Relaxed structures: Fm-3m PaN(111) on Imma MgB7(001)

6 cells of PaN(111) on 1 of MgB7(001), with [1-21] along [100]; the film is strained by −0.5% and −1.5% in the plane and +1.6% along its normal. The learned potential PET-MAD placed the film on the substrate, for up to three pairs of terminations. DFT then relaxed up to 6 Å on each side of the interface, with the rest of the substrate held and the rest of the film rigid, and the same atoms of each slab alone.

The interface (112 B, 16 Mg, 30 N and 30 Pa atoms), relaxed in r2SCAN+rVV10:
188
Lattice="5.9545 0 0 0 10.416 0 0 0 44.8" pbc="T T F"
Mg 4.224 2.604 7.256
B 2.976 0.795 7.86
B 2.973 4.412 7.857
B 2.128 5.84 8.026
B 3.811 5.856 8.025
B 2.132 9.782 8.024
B 3.813 9.765 8.025
Mg 0.066 7.788 8.117
B 0.018 1.772 8.488
B 0.018 3.437 8.488
B 4.506 0.82 8.79
B 1.458 0.854 8.771
B 1.456 4.353 8.774
B 4.503 4.387 8.793
B 2.967 6.96 9.098
B 2.97 8.664 9.098
B 2.972 1.749 9.384
B 2.972 3.457 9.384
B 1.463 6.008 9.61
B 4.486 6.025 9.61
B 1.463 9.613 9.606
B 4.486 9.598 9.61
B 5.952 6.729 10.182
B 5.952 8.891 10.176
B 2.047 0.68 10.513
B 3.905 0.677 10.518
B 2.049 4.525 10.515
B 3.904 4.53 10.52
Mg 0.053 2.602 10.634
B 2.976 6.04 10.659
B 2.977 9.583 10.66
Mg 1.499 7.813 11.262
Mg 4.457 7.813 11.269
B 0 9.551 11.848
B 5.013 0.662 11.948
B 0.94 4.546 11.95
B 5.014 4.545 11.947
B 0.001 6.072 11.851
B 0.939 0.661 11.95
Mg 2.977 2.604 12.175
B 2.977 6.684 12.338
B 2.977 8.94 12.338
B 1.471 6.022 12.91
B 4.483 6.022 12.91
B 1.471 9.601 12.91
B 4.483 9.601 12.91
B 0 1.733 13.073
B 0 3.475 13.073
B 0 6.941 13.469
B 0 8.683 13.469
B 1.471 0.815 13.633
B 4.483 0.815 13.633
B 1.471 4.394 13.633
B 4.484 4.394 13.633
B 2.977 1.476 14.205
B 2.977 3.732 14.205
Mg 2.977 7.812 14.368
B 0.927 5.874 14.593
B 5.027 5.874 14.593
B 0.927 9.75 14.593
B 5.027 9.75 14.593
B 0 0.861 14.698
B 0 4.347 14.698
Mg 1.489 2.604 15.294
Mg 4.466 2.604 15.294
B 2.977 0.861 15.891
B 2.977 4.347 15.891
B 2.05 5.874 15.995
B 3.904 5.874 15.995
B 2.05 9.75 15.995
B 3.904 9.75 15.995
Mg 0 7.812 16.221
B 0 1.476 16.384
B 0 3.732 16.384
B 1.506 0.815 16.956
B 4.448 0.815 16.956
B 1.506 4.394 16.956
B 4.448 4.394 16.956
B 2.977 6.941 17.119
B 2.977 8.683 17.119
B 2.977 1.733 17.515
B 2.977 3.475 17.515
B 1.506 6.022 17.679
B 4.448 6.022 17.679
B 1.506 9.601 17.679
B 4.448 9.601 17.679
B 0 6.684 18.251
B 0 8.94 18.251
Mg 0.106 2.604 18.413
B 3.909 0.67 18.629
B 3.909 4.538 18.63
B 2.056 0.667 18.655
B 2.055 4.541 18.655
B 2.97 6.071 18.74
B 2.97 9.553 18.74
Mg 4.466 7.812 19.343
Mg 1.465 7.812 19.372
B 0.002 6.029 19.922
B 0.002 9.595 19.922
B 0.943 0.673 20.111
B 5.025 0.703 20.059
Mg 3.133 2.604 20.102
B 0.943 4.534 20.111
B 5.026 4.505 20.059
B 2.964 6.677 20.407
B 2.964 8.947 20.406
B 4.456 5.982 20.937
B 4.456 9.641 20.937
B 1.478 6.045 21.046
B 1.478 9.578 21.047
B 5.906 1.717 21.22
B 5.906 3.49 21.22
B 5.927 6.942 21.48
B 5.927 8.681 21.48
B 4.415 0.83 21.805
B 4.415 4.378 21.804
B 1.486 0.724 21.877
B 1.486 4.483 21.877
B 2.997 1.705 22.26
B 2.997 3.502 22.26
Mg 3.477 7.812 22.375
B 4.987 5.92 22.559
B 4.986 9.703 22.559
B 0.813 5.961 22.752
B 0.813 9.661 22.752
B 5.856 0.756 22.871
Mg 1.122 2.603 22.93
B 5.856 4.45 22.87
Pa 4.644 2.602 24.805
Pa 1.782 0.707 24.936
Pa 1.781 4.497 24.936
Pa 4.743 6.081 24.979
Pa 1.665 7.81 25.002
Pa 4.744 9.538 24.979
N 5.757 0.931 26.317
N 2.739 2.601 26.293
N 5.756 4.272 26.317
N 2.76 6.1 26.421
N 2.761 9.52 26.421
N 5.678 7.809 26.454
Pa 3.749 0.88 27.808
Pa 0.783 2.602 27.772
Pa 3.749 4.323 27.808
Pa 0.749 6.061 27.844
Pa 0.75 9.559 27.844
Pa 3.722 7.81 27.852
N 4.744 2.601 29.247
N 1.764 0.878 29.254
N 1.764 4.325 29.254
N 4.718 6.057 29.263
N 1.73 7.809 29.265
N 4.719 9.562 29.263
Pa 5.718 0.866 30.706
Pa 2.74 2.602 30.706
Pa 5.718 4.338 30.706
Pa 2.74 6.074 30.706
Pa 5.718 7.81 30.706
Pa 2.74 9.546 30.706
N 3.735 0.866 32.153
N 0.758 2.602 32.153
N 3.735 4.338 32.153
N 0.758 6.074 32.153
N 3.735 7.81 32.153
N 0.758 9.546 32.153
Pa 1.75 0.861 33.621
Pa 4.727 2.597 33.621
Pa 1.75 4.333 33.621
Pa 4.727 6.069 33.621
Pa 1.75 7.805 33.621
Pa 4.727 9.541 33.621
N 5.714 0.865 34.975
N 2.737 2.601 34.975
N 5.714 4.337 34.975
N 2.737 6.073 34.975
N 5.714 7.809 34.975
N 2.737 9.545 34.975
Pa 3.734 0.857 36.627
Pa 0.757 2.592 36.627
Pa 3.734 4.328 36.627
Pa 0.757 6.064 36.627
Pa 3.734 7.8 36.627
Pa 0.757 9.536 36.627
N 1.744 0.859 37.524
N 4.721 2.595 37.524
N 1.744 4.331 37.524
N 4.721 6.067 37.524
N 1.744 7.803 37.524
N 4.721 9.539 37.524

The strained slab of Fm-3m PaN(111) alone (30 N and 30 Pa atoms), relaxed in r2SCAN+rVV10:
60
Lattice="5.9545 0 0 0 10.416 0 0 0 25.6" pbc="T T F"
Pa 1.734 0.854 6.521
Pa 4.711 2.59 6.521
Pa 1.734 4.326 6.521
Pa 4.711 6.062 6.521
Pa 1.734 7.798 6.521
Pa 4.711 9.534 6.521
N 5.708 0.854 7.878
N 2.73 2.59 7.878
N 5.708 4.326 7.878
N 2.73 6.062 7.878
N 5.708 7.798 7.878
N 2.73 9.534 7.878
Pa 3.721 0.853 9.35
Pa 0.743 2.589 9.35
Pa 3.72 4.325 9.35
Pa 0.743 6.061 9.35
Pa 3.72 7.797 9.35
Pa 0.743 9.533 9.35
N 1.733 0.853 10.783
N 4.71 2.589 10.783
N 1.733 4.325 10.783
N 4.71 6.061 10.783
N 1.733 7.797 10.783
N 4.71 9.533 10.783
Pa 5.7 0.852 12.239
Pa 2.723 2.588 12.239
Pa 5.7 4.324 12.239
Pa 2.723 6.06 12.239
Pa 5.7 7.796 12.239
Pa 2.723 9.532 12.239
N 3.717 0.853 13.685
N 0.74 2.588 13.685
N 3.717 4.324 13.685
N 0.74 6.061 13.685
N 3.717 7.797 13.685
N 0.74 9.533 13.685
Pa 1.732 0.848 15.153
Pa 4.709 2.583 15.153
Pa 1.732 4.319 15.153
Pa 4.709 6.056 15.153
Pa 1.732 7.792 15.153
Pa 4.709 9.528 15.153
N 5.697 0.852 16.507
N 2.719 2.588 16.507
N 5.697 4.324 16.507
N 2.719 6.06 16.507
N 5.697 7.796 16.507
N 2.719 9.532 16.507
Pa 3.717 0.843 18.159
Pa 0.739 2.579 18.159
Pa 3.717 4.315 18.159
Pa 0.739 6.051 18.159
Pa 3.717 7.787 18.159
Pa 0.739 9.523 18.159
N 1.726 0.845 19.056
N 4.703 2.581 19.056
N 1.726 4.317 19.056
N 4.703 6.053 19.056
N 1.726 7.789 19.056
N 4.703 9.525 19.056
